Relaxed crystal structures

SrCaSc2O5 (P4/mmm), relaxed in r2SCAN:
{"group": "P4/mmm", "cell": {"a": 4.049, "c": 7.802}, "sites": [["Sr", "1a", 0, 0, 0], ["Ca", "1b", 0, 0, 0.5], ["Sc", "2h", 0.5, 0.5, 0.2515], ["O", "1d", 0.5, 0.5, 0.5], ["O", "4i", 0, 0.5, 0.2095]]}

SrCaSc2O5 (Cmcm), relaxed in r2SCAN:
{"group": "Cmcm", "cell": {"a": 3.172, "b": 10.919, "c": 13.459}, "sites": [["Ca", "4a", 0, 0, 0], ["Sc", "8f", 0, 0.2644, 0.1127], ["Sr", "4c", 0, 0.5162, 0.25], ["O", "4c", 0, 0.1864, 0.25], ["O", "8f", 0, 0.3503, 0.5517], ["O", "8f", 0, 0.1123, 0.6394]]}

SrCaSc2O5 (P212121), relaxed in r2SCAN:
{"group": "P2_12_12_1", "cell": {"a": 5.734, "b": 15.306, "c": 5.844}, "sites": [["Ca", "4a", 0.4586, 0.106, 0.2704], ["Sr", "4a", 0.4769, 0.39, 0.2729], ["Sc", "4a", -0.0021, -0.0007, 0.2479], ["Sc", "4a", 0.9453, 0.2504, 0.1878], ["O", "4a", 0.2723, 0.9839, 0.4782], ["O", "4a", 0.2811, 0.5216, 0.4697], ["O", "4a", 0.0478, 0.1398, 0.3167], ["O", "4a", 0.0202, 0.3606, 0.3434], ["O", "4a", 0.5979, 0.2417, 0.1219]]}

SrCaSc2O5 (C2/m), relaxed in r2SCAN:
{"group": "C2/m", "cell": {"a": 10.764, "b": 3.196, "c": 14.643, "beta": 112.81}, "sites": [["Sr", "4i", 0.4927, 0, 0.1939], ["Ca", "4i", 0.1056, 0, 0.4451], ["Sc", "4i", 0.1647, 0, 0.0545], ["Sc", "4i", 0.3117, 0, 0.33], ["O", "2b", 0, 0.5, 0], ["O", "2d", 0, 0.5, 0.5], ["O", "4i", 0.8037, 0, 0.0813], ["O", "4i", 0.1642, 0, 0.1937], ["O", "4i", 0.9219, 0, 0.3044], ["O", "4i", 0.7251, 0, 0.3888]]}

SrCaSc2O5 (P21/m), relaxed in r2SCAN:
{"group": "P2_1/m", "cell": {"a": 11.098, "b": 3.204, "c": 14.164, "beta": 112.74}, "sites": [["Sr", "2e", 0.2386, 0.25, 0.1892], ["Sr", "2e", 0.7501, 0.75, 0.184], ["Ca", "2e", 0.8513, 0.25, 0.4382], ["Ca", "2e", 0.3593, 0.75, 0.4481], ["Sc", "2e", 0.9164, 0.25, 0.0518], ["Sc", "2e", 0.4192, 0.25, 0.0585], ["Sc", "2e", 0.0635, 0.25, 0.331], ["Sc", "2e", 0.5639, 0.75, 0.3218], ["O", "2e", 0.0612, 0.75, 0.0874], ["O", "2e", 0.7839, 0.75, 0.0018], ["O", "2e", 0.6018, 0.25, 0.0498], ["O", "2e", 0.9196, 0.25, 0.1993], ["O", "2e", 0.4245, 0.75, 0.1678], ["O", "2e", 0.6662, 0.25, 0.2906], ["O", "2e", 0.1761, 0.75, 0.3094], ["O", "2e", 0.47, 0.25, 0.3786], ["O", "2e", 0.9828, 0.75, 0.395], ["O", "2e", 0.2696, 0.25, 0.5184]]}

SrCaSc2O5 (P21/m), relaxed in r2SCAN:
{"group": "P2_1/m", "cell": {"a": 11.19, "b": 3.217, "c": 25.627, "beta": 91.05}, "sites": [["Sr", "2e", 0.3529, 0.25, 0.0938], ["Sr", "2e", 0.8505, 0.75, 0.0953], ["Sr", "2e", 0.1552, 0.25, 0.2829], ["Sr", "2e", 0.6781, 0.75, 0.2856], ["Ca", "2e", 0.6534, 0.25, 0.4141], ["Ca", "2e", 0.1561, 0.75, 0.4139], ["Ca", "2e", 0.3874, 0.25, 0.47], ["Ca", "2e", 0.8854, 0.75, 0.4727], ["Sc", "2e", 0.6078, 0.25, 0.0293], ["Sc", "2e", 0.1116, 0.25, 0.0272], ["Sc", "2e", 0.1152, 0.75, 0.1593], ["Sc", "2e", 0.6162, 0.75, 0.1631], ["Sc", "2e", 0.9015, 0.25, 0.2157], ["Sc", "2e", 0.3992, 0.25, 0.2182], ["Sc", "2e", 0.92, 0.25, 0.3591], ["Sc", "2e", 0.4183, 0.75, 0.3508], ["O", "2e", 0.4804, 0.75, 0.0443], ["O", "2e", 0.7169, 0.75, 0.0085], ["O", "2e", 0.9266, 0.25, 0.0272], ["O", "2e", 0.6591, 0.25, 0.1106], ["O", "2e", 0.168, 0.75, 0.0786], ["O", "2e", 0.9894, 0.25, 0.1423], ["O", "2e", 0.2257, 0.25, 0.1836], ["O", "2e", 0.4302, 0.75, 0.1646], ["O", "2e", 0.031, 0.75, 0.2306], ["O", "2e", 0.792, 0.75, 0.1928], ["O", "2e", 0.5835, 0.25, 0.2187], ["O", "2e", 0.8391, 0.25, 0.2905], ["O", "2e", 0.3504, 0.75, 0.2745], ["O", "2e", 0.5361, 0.25, 0.3395], ["O", "2e", 0.0395, 0.75, 0.3435], ["O", "2e", 0.3021, 0.25, 0.3812], ["O", "2e", 0.8012, 0.75, 0.3889], ["O", "2e", 0.019, 0.25, 0.4426], ["O", "2e", 0.5188, 0.75, 0.4418], ["O", "2e", 0.7484, 0.25, 0.5015]]}

SrCaSc2O5 (P4/mmm), relaxed in r2SCAN:
{"group": "P4/mmm", "cell": {"a": 4.027, "c": 7.617}, "sites": [["Sr", "1a", 0, 0, 0], ["Ca", "1b", 0, 0, 0.5], ["Sc", "2h", 0.5, 0.5, 0.2586], ["O", "1c", 0.5, 0.5, 0], ["O", "4i", 0, 0.5, 0.3032]]}

Sr2Sc2O5 (Pmma), no spin, relaxed in r2SCAN:
{"group": "Pmma", "cell": {"a": 5.757, "b": 7.832, "c": 5.759}, "sites": [["Sr", "2e", 0.25, 0, 0.2483], ["Sr", "2f", 0.25, 0.5, 0.2502], ["Sc", "4k", 0.25, 0.249, 0.7537], ["O", "2e", 0.25, 0, 0.7779], ["O", "4g", 0, 0.2986, 0], ["O", "4h", 0, 0.2828, 0.5]]}

SrCaSc2O5 (C2/m), relaxed in r2SCAN:
{"group": "C2/m", "cell": {"a": 52.216, "b": 3.217, "c": 11.187, "beta": 101.28}, "sites": [["Sr", "4i", 0.797, 0, 0.194], ["Sr", "4i", 0.2977, 0, 0.6969], ["Sr", "4i", 0.8917, 0, 0.4855], ["Sr", "4i", 0.3926, 0, 0.9647], ["Ca", "4i", 0.9565, 0, 0.0524], ["Ca", "4i", 0.4575, 0, 0.5519], ["Ca", "4i", 0.9849, 0, 0.3486], ["Ca", "4i", 0.4865, 0, 0.85], ["Sc", "4i", 0.7646, 0, 0.9068], ["Sc", "4i", 0.7636, 0, 0.402], ["Sc", "4i", 0.3298, 0, 0.4642], ["Sc", "4i", 0.3315, 0, 0.9652], ["Sc", "4i", 0.8579, 0, 0.7059], ["Sc", "4i", 0.8593, 0, 0.2099], ["Sc", "4i", 0.9295, 0, 0.7594], ["Sc", "4i", 0.4257, 0, 0.2568], ["O", "4i", 0.2722, 0, 0.0416], ["O", "4i", 0.2542, 0, 0.7873], ["O", "4i", 0.7636, 0, 0.587], ["O", "4i", 0.8053, 0, 0.8959], ["O", "4i", 0.2894, 0, 0.3715], ["O", "4i", 0.8212, 0, 0.5817], ["O", "4i", 0.8419, 0, 0.3659], ["O", "4i", 0.3324, 0, 0.152], ["O", "4i", 0.3655, 0, 0.584], ["O", "4i", 0.3465, 0, 0.8042], ["O", "4i", 0.8593, 0, 0.0255], ["O", "4i", 0.8953, 0, 0.8061], ["O", "4i", 0.3873, 0, 0.2869], ["O", "4i", 0.9194, 0, 0.1332], ["O", "4i", 0.4221, 0, 0.6325], ["O", "4i", 0.9408, 0, 0.3892], ["O", "4i", 0.4445, 0, 0.8925], ["O", "4i", 0.9723, 0, 0.7016], ["O", "4i", 0.4697, 0, 0.2031], ["O", "2a", 0, 0, 0], ["O", "2d", 0, 0.5, 0.5]]}

SrCaSc2O5 (P21/m), no spin, relaxed in r2SCAN:
{"group": "P2_1/m", "cell": {"a": 10.988, "b": 3.204, "c": 14.334, "beta": 111.72}, "sites": [["Sr", "2e", 0.2341, 0.25, 0.1811], ["Sr", "2e", 0.7557, 0.75, 0.1877], ["Ca", "2e", 0.8534, 0.25, 0.437], ["Sc", "2e", 0.3592, 0.75, 0.4485], ["Sc", "2e", 0.9188, 0.25, 0.0551], ["Sc", "2e", 0.4138, 0.25, 0.0521], ["Sc", "2e", 0.0746, 0.25, 0.3365], ["Ca", "2e", 0.5585, 0.75, 0.3173], ["O", "2e", 0.0645, 0.75, 0.0858], ["O", "2e", 0.7908, 0.75, 0.0125], ["O", "2e", 0.6022, 0.25, 0.0542], ["O", "2e", 0.9368, 0.25, 0.2057], ["O", "2e", 0.4069, 0.75, 0.1547], ["O", "2e", 0.6861, 0.25, 0.295], ["O", "2e", 0.1984, 0.75, 0.3171], ["O", "2e", 0.4645, 0.25, 0.4081], ["O", "2e", 0.9917, 0.75, 0.398], ["O", "2e", 0.2651, 0.25, 0.498]]}

SrCaSc2O5 (Pnma), relaxed in r2SCAN:
{"group": "Pnma", "cell": {"a": 13.7, "b": 3.208, "c": 10.708}, "sites": [["Sr", "4c", 0.2515, 0.25, 0.2685], ["Ca", "4c", 0.1125, 0.75, 0.5166], ["Sc", "4c", 0.0001, 0.25, 0.7512], ["Sc", "4c", 0.1093, 0.25, 0.0153], ["O", "4c", 0.2373, 0.25, 0.9374], ["O", "4c", 0.0433, 0.75, 0.8915], ["O", "4c", 0.0486, 0.25, 0.3653], ["O", "4c", 0.1306, 0.75, 0.1405], ["O", "4c", 0.1307, 0.25, 0.6665]]}

SrCaSc2O5 (P21/c), relaxed in r2SCAN:
{"group": "P2_1/c", "cell": {"a": 5.527, "b": 13.79, "c": 6.467, "beta": 107.28}, "sites": [["Sr", "4e", 0.0367, 0.2544, 0.5094], ["Ca", "4e", 0.5252, 0.1135, 0.8807], ["Sc", "4e", 0.0063, 0.0019, 0.251], ["Sc", "4e", 0.541, 0.1081, 0.3874], ["O", "4e", 0.3761, 0.2352, 0.3472], ["O", "4e", 0.27, 0.0421, 0.5536], ["O", "4e", 0.2513, 0.0471, 0.0746], ["O", "4e", 0.8151, 0.1321, 0.6876], ["O", "4e", 0.8022, 0.1289, 0.2187]]}

SrCaSc2O5 (P21), relaxed in r2SCAN:
{"group": "P2_1", "cell": {"a": 5.593, "b": 13.601, "c": 6.448, "beta": 106.97}, "sites": [["Sr", "2a", 0.0427, 0.2538, 0.2623], ["Sr", "2a", 0.0332, 0.25, 0.762], ["Ca", "2a", 0.003, -0.0007, 0.0001], ["Ca", "2a", 0.5362, 0.1142, 0.6321], ["Sc", "2a", 0.015, 0.0001, 0.503], ["Sc", "2a", 0.5488, 0.1109, 0.1346], ["Sc", "2a", 0.4649, 0.887, 0.8701], ["Sc", "2a", 0.4795, 0.8917, 0.3679], ["O", "2a", 0.2811, 0.0418, 0.3248], ["O", "2a", 0.2815, 0.0415, 0.8144], ["O", "2a", 0.7165, 0.9517, 0.1854], ["O", "2a", 0.738, 0.9457, 0.6651], ["O", "2a", 0.8209, 0.1304, 0.4373], ["O", "2a", 0.7922, 0.1401, 0.9717], ["O", "2a", 0.2321, 0.8602, 0.0527], ["O", "2a", 0.2167, 0.8678, 0.5534], ["O", "2a", 0.3869, 0.2483, 0.1004], ["O", "2a", 0.3636, 0.2621, 0.5975]]}

SrCaSc2O5 (Pmc21), no spin, relaxed in r2SCAN:
{"group": "Pmc2_1", "cell": {"a": 3.191, "b": 10.779, "c": 13.659}, "sites": [["Sr", "2a", 0, 0.5127, 0.2508], ["Sr", "2b", 0.5, 0.0228, 0.25], ["Ca", "2a", 0, 0.0036, -0.0007], ["Ca", "2b", 0.5, 0.7688, 0.1159], ["Sc", "2a", 0, 0.272, 0.1072], ["Sc", "2a", 0, 0.7341, 0.887], ["Sc", "2b", 0.5, 0.5044, -0.0019], ["Sc", "2b", 0.5, 0.2398, 0.8868], ["O", "2b", 0.5, 0.1622, 0.0473], ["O", "2b", 0.5, 0.8528, 0.9374], ["O", "2b", 0.5, 0.4029, 0.1283], ["O", "2b", 0.5, 0.6034, 0.8669], ["O", "2a", 0, 0.6247, 0.038], ["O", "2a", 0, 0.3713, 0.9539], ["O", "2a", 0, 0.9134, 0.1422], ["O", "2a", 0, 0.1206, 0.8623], ["O", "2a", 0, 0.2056, 0.2462], ["O", "2b", 0.5, 0.6745, 0.2616]]}

SrSc2O4 (Cmcm), no spin, relaxed in r2SCAN:
{"group": "Cmcm", "cell": {"a": 3.179, "b": 10.447, "c": 10.6}, "sites": [["Sr", "4c", 0, 0.3885, 0.25], ["Sc", "8f", 0, 0.1351, 0.0706], ["O", "4b", 0, 0.5, 0], ["O", "4c", 0, 0.0645, 0.25], ["O", "8f", 0, 0.7629, 0.1045]]}

SrCaSc2O5 (P21/m), relaxed in r2SCAN:
{"group": "P2_1/m", "cell": {"a": 11.413, "b": 3.207, "c": 13.856, "beta": 112.94}, "sites": [["Sr", "2e", 0.0667, 0.25, 0.2998], ["Sr", "2e", 0.4267, 0.25, 0.6773], ["Ca", "2e", 0.2588, 0.25, 0.1811], ["Ca", "2e", 0.7487, 0.25, 0.1756], ["Sc", "2e", 0.0844, 0.25, 0.9498], ["Sc", "2e", 0.1326, 0.25, 0.5487], ["Sc", "2e", 0.5781, 0.25, 0.942], ["Sc", "2e", 0.637, 0.25, 0.5616], ["O", "2e", 0.0409, 0.25, 0.0913], ["O", "2e", 0.1057, 0.25, 0.8111], ["O", "2e", 0.2778, 0.25, 0.4852], ["O", "2e", 0.3926, 0.25, 0.9424], ["O", "2e", 0.4613, 0.25, 0.1674], ["O", "2e", 0.4763, 0.25, 0.4074], ["O", "2e", 0.7648, 0.25, 0.7132], ["O", "2e", 0.7663, 0.25, 0.3464], ["O", "2e", 0.7725, 0.25, 0.9705], ["O", "2e", 0.9561, 0.25, 0.5602]]}
